Relaxed crystal structures

NaCuPt2O6 (Cmmm), relaxed in r2SCAN:
{"group": "Cmmm", "cell": {"a": 7.091, "b": 10.159, "c": 3.112}, "sites": [["Cu", "2a", 0, 0, 0], ["Na", "2b", 0.5, 0, 0], ["Pt", "4f", 0.25, 0.25, 0.5], ["O", "4j", 0, 0.3317, 0.5], ["O", "8p", 0.1964, 0.1288, 0]]}

NaCuCo2O4 (P-3m1), relaxed in r2SCAN:
{"group": "P-3m1", "cell": {"a": 2.859, "c": 10.785}, "sites": [["Cu", "1a", 0, 0, 0], ["Na", "1b", 0, 0, 0.5], ["O", "2c", 0, 0, 0.1703], ["Co", "2d", "1/3", "2/3", 0.2593], ["O", "2d", "2/3", "1/3", 0.3515]]}

NaCuCo2O4 (P-3m1), relaxed in r2SCANh:
{"group": "P-3m1", "cell": {"a": 2.848, "c": 10.781}, "sites": [["Cu", "1a", 0, 0, 0], ["Na", "1b", 0, 0, 0.5], ["O", "2c", 0, 0, 0.1704], ["Co", "2d", "1/3", "2/3", 0.2593], ["O", "2d", "2/3", "1/3", 0.3513]]}

NaCuNi2O6 (C2/m), relaxed in r2SCAN:
{"group": "C2/m", "cell": {"a": 15.443, "b": 2.764, "c": 8.637, "beta": 136.77}, "sites": [["Cu", "2a", 0, 0, 0], ["Na", "2d", 0, 0.5, 0.5], ["Ni", "4i", 0.3395, 0, 0.0302], ["O", "4i", 0.2772, 0, 0.1519], ["O", "4i", 0.0511, 0, 0.7818], ["O", "4i", 0.3888, 0, 0.8901]]}

NaCuNi2O6 (C2/m), no spin, relaxed in r2SCAN:
{"group": "C2/m", "cell": {"a": 15.174, "b": 2.786, "c": 6.35, "beta": 123.92}, "sites": [["Cu", "2a", 0, 0, 0], ["Na", "2c", 0, 0, 0.5], ["Ni", "4i", 0.6781, 0, 0.0304], ["O", "4i", 0.8236, 0, 0.1727], ["O", "4i", 0.1819, 0, 0.2216], ["O", "4i", 0.4698, 0, 0.1511]]}

NaCuPd2O6 (Cmmm), relaxed in r2SCAN:
{"group": "Cmmm", "cell": {"a": 7.051, "b": 10.078, "c": 3.068}, "sites": [["Cu", "2a", 0, 0, 0], ["Na", "2b", 0.5, 0, 0], ["Pd", "4f", 0.25, 0.25, 0.5], ["O", "4j", 0, 0.3327, 0.5], ["O", "8p", 0.1935, 0.1261, 0]]}

NaCuTi2O6 (Cmmm), relaxed in r2SCAN:
{"group": "Cmmm", "cell": {"a": 7.021, "b": 9.9, "c": 3.078}, "sites": [["Cu", "2a", 0, 0, 0], ["Na", "2b", 0.5, 0, 0], ["Ti", "4f", 0.25, 0.25, 0.5], ["O", "4j", 0, 0.319, 0.5], ["O", "8p", 0.1877, 0.1272, 0]]}

NaCuNb2O6 (R3), relaxed in r2SCAN:
{"group": "R3", "cell": {"a": 5.33, "c": 13.963}, "sites": [["Nb", "3a", 0, 0, 0], ["Nb", "3a", 0, 0, 0.5008], ["Na", "3a", 0, 0, 0.2659], ["Cu", "3a", 0, 0, 0.7438], ["O", "9b", 0.0531, 0.3367, 0.068], ["O", "9b", 0.6625, 0.9149, 0.5688]]}

NaCuAl2O4 (P-3m1), relaxed in r2SCAN:
{"group": "P-3m1", "cell": {"a": 2.856, "c": 10.926}, "sites": [["Cu", "1a", 0, 0, 0], ["Na", "1b", 0, 0, 0.5], ["O", "2c", 0, 0, 0.1703], ["Al", "2d", "1/3", "2/3", 0.2577], ["O", "2d", "2/3", "1/3", 0.3499]]}

NaCuAs2O6 (R3), relaxed in r2SCAN:
{"group": "R3", "cell": {"a": 4.936, "c": 16.158}, "sites": [["Na", "3a", 0, 0, 0.358], ["Cu", "3a", 0, 0, 0.5936], ["As", "3a", 0, 0, 0.166], ["As", "3a", 0, 0, 0.8367], ["O", "9b", 0.33, 0.0487, 0.2359], ["O", "9b", 0.6692, 0.9534, 0.7738]]}

Na2Cu2TeO6 (C2/m), relaxed in r2SCAN:
{"group": "C2/m", "cell": {"a": 5.771, "b": 8.647, "c": 5.942, "beta": 114.52}, "sites": [["Te", "2a", 0, 0, 0], ["Cu", "4g", 0, 0.6646, 0], ["Na", "4h", 0, 0.1853, 0.5], ["O", "8j", 0.1894, 0.164, 0.2156], ["O", "4i", 0.7562, 0, 0.1599]]}

NaCuCo2O4 (P63/mmc), relaxed in r2SCAN:
{"group": "P6_3/mmc", "cell": {"a": 2.859, "c": 21.571}, "sites": [["Na", "2a", 0, 0, 0], ["Cu", "2b", 0, 0, 0.25], ["O", "4e", 0, 0, 0.1648], ["Co", "4f", "1/3", "2/3", 0.1203], ["O", "4f", "2/3", "1/3", 0.0742]]}

NaCuCo2O4 (P-3m1), relaxed in r2SCAN:
{"group": "P-3m1", "cell": {"a": 2.859, "c": 21.569}, "sites": [["Co", "1a", 0, 0, 0], ["O", "2d", "1/3", "2/3", 0.0447], ["Cu", "2d", "1/3", "2/3", 0.1298], ["O", "2d", "1/3", "2/3", 0.215], ["Co", "2d", "2/3", "1/3", 0.2595], ["O", "2c", 0, 0, 0.3056], ["Na", "2d", "1/3", "2/3", 0.3798], ["O", "2d", "2/3", "1/3", 0.454], ["Co", "1b", 0, 0, 0.5]]}
